Crystal record: PtAl4Pb (P4/mmm)

This crystal was derived from PtAl4Si (P4/mmm; itself a constructed crystal) by replacing Si by Pb.

Method
The geometry is from r2SCAN (our DFT code, 500 eV cutoff) under symmetry constraints. Values from the hybrid HSE06 (our DFT code), PBEsol (VASP) and the machine-learned potential PET-OMat-S follow a separate relaxation.

Computing times, on virtual CPUs of a shared AMD EPYC server
Method | k-points | One run
r2SCAN (our DFT code) | 9×9×7 | 47 s on 1 CPU
r2SCAN (VASP) | 9×9×7 | not given
PBEsol (VASP) | 9×9×7 | not given
r2SCAN+SOC (our DFT code) | 9×9×7 | 74 s on 1 CPU
HSE06 (our DFT code) | 7×7×6 | 68 s on 4 CPUs
PET-OMat-S | n/a | under 1 s on 1 CPU
One run is the wall time to compute the 6-atom cell from scratch, at fixed geometry with those k-points, plus any analysis of its bands, orbitals and charges, which differs between methods.

HSE06 tends to make a metal's bands too wide and its moments too large, so a GGA is often nearer to measurement. The density of states is a broadened average over interpolated bands, and can be 20% or more from the value at the Fermi level itself.

Structure
The crystal is tetragonal (P4/mmm). Its primitive cell in POSCAR format:
PtAl4Pb
1.0
4.2688 0 0
0 4.2688 0
0 0 6.6895
Al Pb Pt
4 1 1
Direct
0 0.5 0.2072
0 0.5 0.7928
0.5 0 0.2072
0.5 0 0.7928
0.5 0.5 0.5
0 0 0

Properties
Property | Method and value
Formation energy (eV/atom) | r2SCAN gives −0.333, HSE06 gives −0.368, PBEsol gives −0.275, PET-OMat-S gives −0.284
Volume per atom (Å³) | r2SCAN gives 20.32, HSE06 gives 20.28, PBEsol gives 20.28, PET-OMat-S gives 21.29
Density of states at E_F (states/eV per atom) | r2SCAN gives 0.23, HSE06 gives 0.21, PBEsol gives 0.29
Highest phonon at Γ (cm⁻¹) | HSE06 gives 361, PET-OMat-S gives 294

It has no band gap in r2SCAN. It has none in HSE06 either.

Stability
At 0 K, BEEF-vdW in the program VASP finds no imaginary vibration at the zone centre, though PET-OMat-S finds almost no stiffness against one strain.